Relaxed structures: AlSc on amorphous HfO2

The learned potential PET-MAD made the oxide and the electrode by melting and quenching. DFT then relaxed the atoms toward forces of 0.1 eV/Å.

A periodic stack of oxide and electrode (Al29Hf42O84Sc29), relaxed in r2SCAN:
184
Lattice="10.5 0 0 0 10.5 0 0 0 26.0515" pbc="T T T"
O 10.112 0.148 0.01
O 7.324 0.621 0.116
Hf 3.431 1.751 0.051
O 6.744 4.749 0.069
O 4.579 3.536 0.299
Hf 6.74 2.715 0.735
O 8.799 3.277 0.697
O 10.323 5.329 1.056
O 7.241 8.532 1.12
Hf 5.87 10.114 1.142
O 4.516 8.579 1.206
Hf 6.173 6.502 1.283
O 1.981 8.248 1.342
O 9.922 8.17 1.317
O 2.597 0.335 1.446
O 4.124 6.125 1.448
Hf 0.302 3.418 1.558
Hf 0.563 9.938 1.608
O 5.216 1.561 1.714
O 2.449 2.912 1.692
O 8.076 5.984 1.966
Hf 0.803 6.748 2.167
O 0.328 1.478 2.344
Hf 3.908 4.333 2.318
O 5.964 4.388 2.323
O 7.507 2.211 2.733
O 9.171 10.055 2.698
Hf 8.31 8.117 2.889
Hf 3.374 8.828 2.927
O 1.337 4.818 3.009
O 6.259 10.107 3.085
O 6.31 7.284 3.215
Hf 2.417 1.428 3.273
Hf 7.696 4.378 3.418
O 1.496 9.874 3.501
O 9.593 3.478 3.585
Hf 9.177 1.261 3.748
O 2.211 7.381 3.745
Hf 5.83 1.465 3.835
O 3.994 2.764 3.785
O 10.125 7.403 3.792
O 3.9 0.13 3.896
O 3.928 5.292 4.107
O 1.29 2.235 4.714
O 7.942 5.846 4.687
O 6.425 3.517 4.783
O 4.38 8.165 4.809
Hf 0.784 4.088 4.888
O 8.04 8.416 4.923
O 7.539 0.923 4.973
Hf 0.682 8.972 5.236
O 9.917 0.089 5.26
Hf 6.315 7.293 5.265
Hf 4.617 3.896 5.538
Hf 3.043 6.595 5.527
O 4.829 1.563 5.848
Hf 4.441 10.007 5.938
O 2.376 4.671 6.037
Hf 9.304 6.739 5.999
O 2.369 9.687 6.032
O 1.014 7.01 6.097
O 5.005 5.908 6.216
O 10.031 4.722 6.355
Hf 8.153 10.101 6.391
O 6.206 9.087 6.569
O 9.647 8.624 6.847
O 7.466 6.459 7.022
Sc 8.347 4.457 7.649
Sc 4.458 1.908 7.88
Sc 1.198 5.343 7.943
Al 2.414 10.118 7.891
Sc 5.727 6.195 8.194
Al 7.511 1.657 8.312
Sc 0.04 8.513 8.721
Al 3.05 7.547 8.814
Sc 5.607 9.762 8.9
Sc 10.282 1.183 9.103
Al 6.096 3.638 9.366
Al 2.245 2.527 9.693
Al 9.334 6.095 9.848
Al 8.649 3.265 10.4
Sc 2.451 10.211 10.642
Al 7.787 0.561 10.715
Al 4.662 1.809 10.67
Al 0.585 4.29 10.677
Sc 3.75 4.806 10.661
Al 4.937 7.589 10.663
Al 6.846 5.502 10.973
Sc 1.258 7.144 11.349
Al 10.211 9.777 11.319
Sc 7.846 8.183 11.381
Sc 5.345 10.075 12.303
Sc 10.445 1.934 12.423
Sc 6.618 2.873 12.489
Al 1.949 4.821 12.895
Sc 9.179 5.196 12.938
Sc 3.301 2.206 13.271
Al 8.055 0.197 13.365
Sc 4.061 7.132 13.357
Al 2.54 9.874 13.516
Al 6.903 8.326 14.135
Sc 10.274 8.91 14.071
Al 6.574 5.163 14.377
Al 0.629 3.543 14.744
Al 0.8 6.271 14.749
Sc 8.403 2.54 15.118
Al 5.533 2.741 15.097
Sc 5.061 10.258 15.398
Sc 3.346 4.839 15.531
Sc 1.413 0.97 15.858
Sc 2.598 8.27 15.902
Al 5.339 6.931 16.086
Sc 8.568 7.089 16.075
Al 8.282 10.167 16.124
Al 3.803 2.42 16.998
Al 9.317 4.583 16.997
Al 0.078 9.336 17.099
Al 1.258 3.552 17.334
Al 6.569 1.37 17.381
Sc 6.51 4.346 17.408
Sc 0.857 6.496 17.75
Al 3.473 10.345 17.68
Sc 6.525 8.724 18.071
Sc 9.389 1.939 18.239
Sc 3.581 4.907 18.898
O 5.552 4.648 19.166
O 3.216 0.244 19.417
O 7.702 7.616 19.51
Hf 1.795 1.739 19.608
Hf 8.749 5.862 19.571
O 0.115 6.707 19.601
O 5.789 9.359 19.859
O 10.296 1.521 20.133
O 2.482 3.599 20.248
O 4.8 2.226 20.7
Hf 6.305 3.614 20.686
Hf 1.349 5.549 20.79
O 3.396 6.105 20.77
Hf 4.696 0.218 20.875
O 9.99 4.745 21.029
O 7.556 5.147 21.106
Hf 7.249 8.668 21.159
O 9.127 9.561 21.241
Hf 9.024 1.054 21.74
O 2.437 1.32 21.679
O 3.495 9.193 21.679
O 7.758 2.642 21.823
O 6.782 0.085 21.941
Hf 3.375 3.05 22.139
O 1.358 7.212 22.15
O 5.68 7.603 22.302
Hf 3.594 7.269 22.354
O 5.151 4.077 22.452
O 1.835 4.401 22.531
O 8.425 7.467 22.471
Hf 8.863 4.251 22.56
Hf 10.282 8.434 22.568
O 10.047 2.515 22.935
O 0.642 10.341 22.917
O 4.554 0.799 22.973
Hf 2.74 10.313 23.236
O 8.66 0.552 23.824
O 7.346 5.102 23.8
Hf 6.93 7.131 23.856
Hf 6.422 0.625 24.023
O 3.532 5.888 24.013
O 10.045 4.976 24.206
O 3.068 8.524 24.201
O 3.305 3.189 24.284
Hf 0.082 1.272 24.443
O 10.04 8.467 24.45
Hf 5.276 4.392 24.517
Hf 1.635 4.614 24.5
O 6.912 9.129 24.458
O 6.371 2.588 24.674
O 2.078 0.877 24.82
O 5.433 6.728 25.298
O 4.789 0.403 25.489
O 8.193 7.071 25.461
O 0.815 3.008 25.609
Hf 8.635 9.183 25.651
Hf 8.756 5.208 25.832
Hf 3.407 7.269 25.78
O 1.936 5.947 26.002

A periodic stack of oxide and electrode (Al29Hf42O84Sc29), relaxed in r2SCAN:
184
Lattice="10.5 0 0 0 10.5 0 0 0 26.2646" pbc="T T T"
O 2.873 1.748 0.043
O 4.719 9.6 0.016
O 0.359 9.265 0.185
Hf 1.093 0.608 0.503
O 9.438 1.127 0.537
Hf 7.468 3.907 0.46
Hf 4.718 5.962 0.528
O 6.911 5.83 0.592
O 9.189 7.342 0.561
O 2.983 7.612 0.573
O 7.375 9.281 0.604
Hf 0.892 7.457 1.047
O 5.52 1.534 1.217
Hf 3.877 3.043 1.202
Hf 7.478 7.544 1.648
O 1.831 3.573 1.773
O 5.419 7.511 1.794
O 2.414 10.091 1.776
Hf 4.137 9.094 1.921
O 4.403 4.904 2.231
O 7.45 2.995 2.262
O 0.645 1.049 2.501
Hf 9.252 1.685 2.523
O 0.775 6.146 2.63
O 9.763 3.668 2.683
O 0.342 8.555 2.742
O 7.779 0.409 3.046
Hf 6.05 1.619 3.198
O 4.197 2.574 3.171
O 7.497 5.858 3.306
O 5.042 10.278 3.26
O 8.185 8.195 3.467
Hf 1.012 4.265 3.569
O 3.2 8.454 3.708
Hf 1.408 10.018 3.664
Hf 10.09 7.274 4.138
Hf 8.274 4.204 4.214
Hf 4.469 4.414 4.214
O 8.871 2.232 4.548
O 6.297 3.406 4.584
O 2.609 5.211 4.554
O 10.022 5.287 4.671
O 10.156 10.304 4.716
O 5.021 6.285 4.893
Hf 8.025 9.966 4.898
O 2.746 0.378 4.964
Hf 6.986 6.931 5.001
O 1.091 2.735 5.138
O 6.32 0.832 5.199
Hf 3.012 7.183 5.203
O 1.093 8.011 5.282
Hf 4.595 9.938 5.34
O 6.363 8.816 5.361
O 8.905 8.036 5.759
O 4.029 3.213 5.885
O 7.66 5.345 5.976
Hf 9.923 1.924 6.248
Hf 2.542 1.882 6.444
O 3.868 8.424 6.389
Hf 5.822 2.384 6.497
Sc 10.377 9.22 6.726
O 8.7 0.145 6.769
O 4.416 0.773 6.93
O 7.96 2.686 6.936
O 0.905 0.597 7.018
Sc 8.016 4.529 7.895
Sc 8.054 1.266 8.492
Al 0.28 3.489 8.699
Sc 0.993 0.636 9.107
Sc 4.388 0.585 9.061
Al 5.637 3.101 9.126
Sc 2.709 5.925 9.288
Al 1.02 8.2 9.257
Al 2.815 2.906 9.381
Al 10.263 5.821 9.865
Al 5.515 5.595 10.003
Sc 9.039 9.285 10.439
Al 7.862 6.569 10.48
Al 6.663 1.039 10.886
Al 7.406 3.855 10.897
Al 2.799 9.311 11.04
Sc 5.69 8.295 11.184
Sc 9.593 2 11.273
Sc 1.522 4.228 11.594
Sc 4.628 3.189 11.709
Al 2.209 1.463 11.824
Al 3.636 6.138 11.985
Sc 0.884 7.313 12.156
Al 4.662 0.353 12.468
Al 9.363 4.871 12.478
Al 0.157 10.248 12.708
Al 8.625 7.482 12.946
Sc 7.662 10.118 13.042
Sc 6.332 5.679 13.177
Sc 4.04 8.268 13.707
Sc 7.41 2.784 13.876
Sc 0.589 2.805 14.207
Al 2.104 5.923 14.348
Sc 2.422 0.177 14.574
Sc 4.207 3.509 14.665
Al 10.283 8.598 14.951
Al 5.613 0.363 15.112
Sc 9.531 5.721 15.301
Sc 6.957 8.061 15.366
Sc 8.685 0.478 15.569
Al 4.482 6.409 15.883
Al 6.744 4.744 16.033
Al 4.096 9.017 16.358
Al 2.507 2.301 16.483
Al 9.66 2.986 16.655
Al 1.43 4.654 16.748
Sc 1.707 7.511 17.01
Al 6.368 2.181 17.126
Sc 0.771 0.276 17.427
Al 6.515 9.847 17.728
Sc 4.391 4.295 17.761
Sc 9.095 8.569 17.781
Al 6.724 6.603 17.939
Sc 3.833 0.549 18.264
Al 8.618 1.12 18.336
Sc 8.286 4.334 18.864
Sc 4.194 7.795 18.921
O 1.776 0.296 19.254
O 2.099 7.203 19.281
O 3.972 4.92 19.709
Hf 2.016 5.103 19.669
O 9.444 8.214 19.742
Hf 0.988 8.904 19.993
O 4.199 1.323 20.139
O 8.251 1.479 20.136
Hf 6.252 1.899 20.261
O 6.809 3.942 20.32
O 1.475 3.198 20.447
Hf 5.691 5.764 20.47
O 9.449 4.674 20.701
Hf 8.397 9.927 20.713
O 5.102 7.757 20.864
Hf 2.281 1.307 20.981
Hf 9.114 6.845 21.247
O 6.423 0.073 21.271
Hf 4.607 9.747 21.435
O 10.324 10.108 21.43
O 2.363 9.591 21.519
O 0.457 7.598 21.652
O 2.046 5.296 21.794
O 7.26 6.002 21.869
O 7.926 8.352 21.967
Hf 7.95 4.082 22.222
Hf 0.571 3.85 22.264
O 6.47 2.656 22.385
O 3.722 0.898 22.476
O 4.839 5.719 22.512
O 1.45 2.025 22.719
O 9.348 2.79 23.01
O 9.579 5.446 23.004
Hf 0.839 9.028 23.099
Hf 6.199 7.216 23.227
O 4.981 8.869 23.348
Hf 3.064 5.525 23.524
O 3.805 3.511 23.796
O 2.337 7.471 23.78
Hf 2.901 1.614 24.144
O 1.372 4.376 24.065
Hf 5.72 3.154 24.165
O 7.244 4.638 24.152
O 10.088 7.837 24.222
O 10.171 10.417 24.204
O 2.312 10.099 24.549
O 7.78 0.051 24.638
O 7.639 7.434 24.623
O 4.993 1.328 24.68
Hf 9.243 1.639 24.691
Hf 9.174 6.049 24.873
O 4.778 6.744 24.864
Hf 3.626 8.561 24.88
O 0.692 2.161 25.35
Hf 8.981 9.078 25.417
O 7.326 2.308 25.459
O 9.323 4.171 25.937
O 0.565 6.018 25.943
Hf 6.256 0.405 25.951
Hf 1.128 4.113 26.095
O 3.065 4.808 26.118
O 5.406 3.927 26.216

A periodic stack of oxide and electrode (Al29Hf42O84Sc29), relaxed in r2SCAN:
184
Lattice="10.5 0 0 0 10.5 0 0 0 25.6662" pbc="T T T"
Hf 5.621 2.047 0.075
Hf 8.27 4.706 0.247
Hf 3.351 9.316 0.245
Hf 5.7 6.885 0.323
Hf 8.735 9.14 0.282
O 1.948 0.273 0.715
O 4.83 0.337 0.838
O 6.903 8.652 0.969
O 1.527 5.497 1.078
O 7.293 2.264 1.189
O 4.516 3.307 1.158
O 4.084 5.81 1.16
O 9.832 7.636 1.169
O 1.97 8.1 1.175
O 6.976 5.607 1.648
O 4.46 8.179 1.647
O 9.381 4.261 1.804
O 0.031 1.832 1.88
O 9.059 9.944 2.075
Hf 0.828 3.882 2.192
O 2.412 2.549 2.433
Hf 5.751 9.695 2.353
Hf 2.841 6.812 2.465
Hf 8.562 1.756 2.683
Hf 1.949 0.625 2.81
Hf 4.027 3.602 3.14
Hf 9.926 8.248 3.121
O 3.687 10.153 3.233
O 6.919 0.63 3.269
O 2.538 4.899 3.315
O 0.953 6.91 3.507
O 0.81 9.659 3.587
Hf 7.384 5.245 3.695
O 5.348 4.964 3.884
O 8.035 3.364 3.978
O 8.681 6.784 3.952
O 0.282 3.871 4.14
O 5.988 8.887 4.148
O 3.708 7.247 4.251
O 9.252 1.097 4.625
O 1.686 1.288 4.702
O 3.985 2.655 4.898
Hf 1.067 5.522 5.049
O 9.177 9.098 4.977
Hf 4.038 9.178 5.074
Hf 7.271 10.4 5.207
O 6.765 6.213 5.598
Hf 0.375 10.321 5.566
Hf 4.65 5.887 5.701
O 5.202 0.212 5.757
Hf 9.239 2.858 5.838
O 2.804 4.946 5.927
O 2.193 9.37 5.996
O 7.262 1.738 6.137
Hf 2.136 2.744 6.062
Hf 8.465 7.383 6.058
O 0.019 6.723 6.247
Hf 5.318 2.161 6.575
O 0.477 4.058 6.561
O 7.176 8.919 6.629
O 0.399 1.569 6.719
O 5.39 4.212 6.711
O 4.276 7.762 6.674
O 3.324 1.941 7.409
Sc 6.983 5.092 7.641
Sc 2.373 8.316 7.797
Sc 10.103 5.405 7.896
Sc 5.762 8.313 7.968
Al 9.974 8.975 8.542
Al 8.518 2.965 8.649
Sc 0.223 1.108 8.704
Sc 3.768 0.844 9.086
Sc 7.429 0.324 9.227
Al 8.012 7.391 9.479
Al 2.703 6.328 10.234
Al 6.191 2.768 10.29
Al 0.048 6.993 10.328
Al 4.15 8.628 10.253
Al 8.484 4.969 10.354
Al 1.698 9.45 10.428
Al 3.492 3.306 10.834
Al 9.241 2.06 10.932
Sc 5.757 5.825 11.16
Al 1.567 1.481 11.256
Sc 0.626 4.263 11.318
Al 6.565 8.83 11.366
Sc 9.526 9.558 11.448
Sc 4.527 0.554 12.188
Al 7.343 0.916 12.269
Al 3.258 5.289 12.665
Sc 8.519 6.846 12.841
Sc 1.213 7.373 12.841
Sc 7.878 3.774 12.87
Al 5.112 3.353 12.967
Sc 4.145 7.988 13.192
Al 1.832 10.245 13.381
Sc 9.981 1.697 13.684
Sc 2.472 2.605 13.833
Al 10.44 4.626 14.095
Sc 6.778 9.341 14.265
Al 9.918 9.251 14.326
Sc 5.96 5.422 14.74
Sc 6.335 1.753 14.995
Al 4.095 10.437 15.144
Sc 2.477 5.629 15.362
Al 10.457 6.886 15.377
Al 2.101 8.499 15.502
Al 8.491 3.357 15.762
Al 8.721 0.485 15.96
Al 7.846 7.403 16.028
Al 4.15 3.224 16.06
Al 4.862 7.88 16.164
Al 0.676 3.395 16.293
Sc 1.457 0.651 16.542
Al 4.476 5.449 17.232
Sc 10.018 8.78 17.327
Sc 9.336 5.465 17.548
Sc 6.716 10.102 17.786
Sc 6.61 3.756 17.979
Sc 2.427 7.278 18.142
O 2.306 0.857 18.396
Sc 9.235 1.763 18.497
Hf 6.511 6.819 18.594
Hf 4.042 1.889 18.671
O 5.141 0.124 18.981
O 0.508 8.025 18.966
Sc 1.22 4.042 19.094
O 7.858 0.501 19.445
O 3.12 8.768 19.354
Hf 1.46 9.91 19.527
O 7.866 3.077 19.625
O 2.973 3.365 19.647
O 10.018 5.327 19.56
O 6.963 8.606 19.57
O 2.165 5.921 19.91
O 10.46 2.671 19.991
Hf 4.114 5.071 19.991
O 5.128 6.878 20.211
Hf 4.933 8.954 20.207
Hf 6.485 1.705 20.439
O 10.166 10.398 20.424
Hf 0.488 6.932 20.713
O 4.483 1.68 20.841
Hf 8.74 4.415 20.841
Hf 8.265 9.585 21.014
O 2.067 0.685 21.273
O 9.16 7.781 21.32
O 6.29 10.28 21.438
O 1.412 8.488 21.49
Hf 0.166 1.501 21.675
O 4.414 4.232 21.852
O 4.142 8.944 22.081
O 6.8 2.724 22.238
O 7.529 5.417 22.237
O 10.262 5.656 22.228
O 8.79 0.665 22.306
Hf 3.462 2.271 22.39
O 1.615 3.093 22.42
O 9.462 3.15 22.425
Hf 2.313 9.692 22.777
Hf 5.94 4.454 23.127
O 7.388 8.61 23.068
Hf 8.637 6.973 23.227
Hf 5.641 9.703 23.328
O 3.809 0.482 23.564
O 0.917 0.68 23.582
Hf 0.433 4.213 23.692
Hf 8.187 1.914 23.753
O 4.382 3.064 24.177
O 1.92 5.621 24.215
O 6.522 0.802 24.291
O 9.855 8.165 24.372
O 2.123 8.557 24.433
O 4.905 5.605 24.492
O 7.005 3.55 24.689
O 9.784 5.596 24.806
O 4.919 8.473 24.787
O 9.615 2.986 24.887
O 7.4 6.42 24.866
O 9.173 0.473 25.165
O 1.613 3.184 25.297
Hf 0.517 1.41 25.447
Hf 3.309 4.572 25.379
Hf 0.844 7.077 25.388
